Relaxed structures from a DFT study of these cases:
- bulk wurtzite Al0.67Sc0.33N; ordered alloy with zigzag chains of the rarer cation, stress-free
- bulk fcc Pt; stress-free
- a shorted capacitor of wurtzite Al0.67Sc0.33N (0001) between Pt(111) electrodes; 8 cation planes thick, ordered alloy with zigzag chains of the rarer cation, fcc Pt strained to fit the film, abrupt single-domain model

They can include metastable forms, forms that only their symmetry keeps from distorting, and reference structures, such as a clean host or a free molecule. Many lattices were held, and may come from another functional. Learned potentials proposed many of the starting structures, and made any amorphous part.

A periodic stack of film and electrode (14 Al, 24 N, 20 Pt, 7 Sc and 3 Si atoms), relaxed in r2SCAN+rVV10 with its third lattice vector free:
68
Lattice="5.6364 0 0 -2.8182 4.9051 0 -2.279 1.9647 31.3885" pbc="T T T"
N 2.921 1.798 1.863
N 0.104 3.146 1.864
N 2.693 4.925 1.951
Al -0.926 1.682 2.438
Al 1.893 3.262 2.438
Sc -0.874 4.925 2.364
N -0.993 1.784 4.324
N 1.826 3.159 4.322
N -0.781 4.924 4.513
Al 2.857 1.701 4.917
Al 0.04 3.244 4.916
Sc -2.857 4.923 4.89
N 2.933 1.8 6.798
N 0.119 3.146 6.796
N -2.929 4.924 7.048
Al -0.929 1.719 7.415
Al 1.888 3.228 7.426
Sc -0.826 4.924 7.355
N -1.015 1.83 9.283
N 1.801 3.122 9.303
N -0.753 4.927 9.522
Sc -2.879 4.935 9.755
Al 2.869 1.711 9.931
Al 0.037 3.232 9.938
N 2.95 1.819 11.814
N 0.108 3.127 11.828
N -2.983 4.946 11.862
Sc -0.909 4.936 12.216
Al -0.915 1.671 12.448
Al 1.911 3.286 12.363
N 1.88 3.192 14.229
N -0.833 4.942 14.312
N -0.965 1.772 14.408
Al 2.807 1.668 14.769
Al 0.072 3.344 14.761
Sc -2.821 4.85 15.083
N 0.577 3.748 16.569
N 2.46 1.644 16.736
N -1.996 4.24 17.079
Si -0.393 4.873 17.431
Si 1.011 2.44 17.556
Si -2.139 2.645 17.854
Pt -3.219 5.672 18.099
Pt 1.91 2.945 19.646
Pt 0.234 5.248 19.652
Pt -0.91 2.777 19.817
Pt -0.97 4.434 21.945
Pt 1.887 4.469 21.923
Pt 0.513 1.967 21.968
Pt 3.284 1.976 21.963
Pt -2.324 3.642 24.216
Pt 0.504 3.627 24.212
Pt -3.718 6.088 24.214
Pt -0.9 6.074 24.196
Pt 1.858 2.797 26.428
Pt -0.88 2.882 26.448
Pt 0.557 5.223 26.41
Pt -2.305 5.283 26.489
Pt 3.325 1.976 28.445
Pt 2.025 4.302 28.778
Pt -0.795 4.556 28.77
Pt 0.347 1.968 28.855
N -3.322 3.835 30.79
N -0.504 5.04 30.783
N -0.148 1.984 30.967
Sc 3.335 1.984 31.126
Al 0.57 3.654 31.373
Al -2.246 5.221 31.374

A periodic stack of film and electrode (14 Al, 24 N, 20 Pt, 7 Sc and 3 Si atoms), relaxed in r2SCAN+rVV10 with its third lattice vector free:
68
Lattice="5.6364 0 0 -2.8182 4.9051 0 3.038 1.7363 31.76" pbc="T T T"
Si 0.085 3.135 0.014
Si 3.042 1.714 0.102
N 0.215 3.044 1.744
N 3.045 1.864 1.802
Sc -0.835 4.897 2.288
N 2.779 4.905 2.315
Al 4.811 1.653 2.501
Al 1.968 3.261 2.487
N 4.662 1.834 4.341
N 1.835 3.071 4.33
N -0.673 4.904 4.453
Sc 2.843 4.903 4.746
Al 2.9 1.668 4.952
Al 0.083 3.239 4.959
N 2.967 1.775 6.822
N 0.15 3.136 6.827
N 2.746 4.907 6.961
Sc -0.822 4.908 7.349
Al 4.755 1.672 7.405
Al 1.938 3.237 7.407
N 4.678 1.778 9.287
N 1.86 3.131 9.289
N -0.735 4.908 9.506
Sc 2.81 4.907 9.83
Al 2.901 1.689 9.896
Al 0.082 3.22 9.896
N 2.981 1.792 11.775
N 0.162 3.117 11.774
N 2.736 4.906 11.984
Sc -0.798 4.907 12.274
Al 4.752 1.687 12.393
Al 1.934 3.221 12.393
N 4.677 1.786 14.273
N 1.859 3.12 14.273
N -0.718 4.905 14.42
Sc 2.835 4.906 14.764
Al 2.895 1.669 14.873
Al 0.078 3.235 14.872
N 2.963 1.768 16.756
N 5.782 3.135 16.756
N 2.726 4.905 16.921
Al 4.748 1.674 17.369
Al 1.932 3.23 17.366
Sc 4.818 4.904 17.393
Pt 1.667 2.498 19.77
Pt 4.478 2.466 19.763
Pt 3.068 4.941 19.771
Pt 0.274 4.934 19.852
Pt 5.883 1.636 22.071
Pt 3.071 1.652 22.094
Pt 1.676 4.086 22.107
Pt 4.472 4.104 22.07
Pt 3.095 3.278 24.312
Pt 5.892 3.276 24.273
Pt 1.668 5.703 24.342
Pt 4.488 5.738 24.334
Pt 4.489 2.495 26.489
Pt 7.325 2.513 26.523
Pt 3.09 4.906 26.556
Pt 5.906 4.921 26.573
Pt 5.863 1.73 28.677
Pt 3.002 1.704 28.819
Pt 1.674 4.145 28.934
Pt 4.503 4.254 28.857
Si 4.391 2.275 30.456
N 4.515 3.968 31.116
N 1.769 4.1 31.069
N 2.782 6.624 31.614
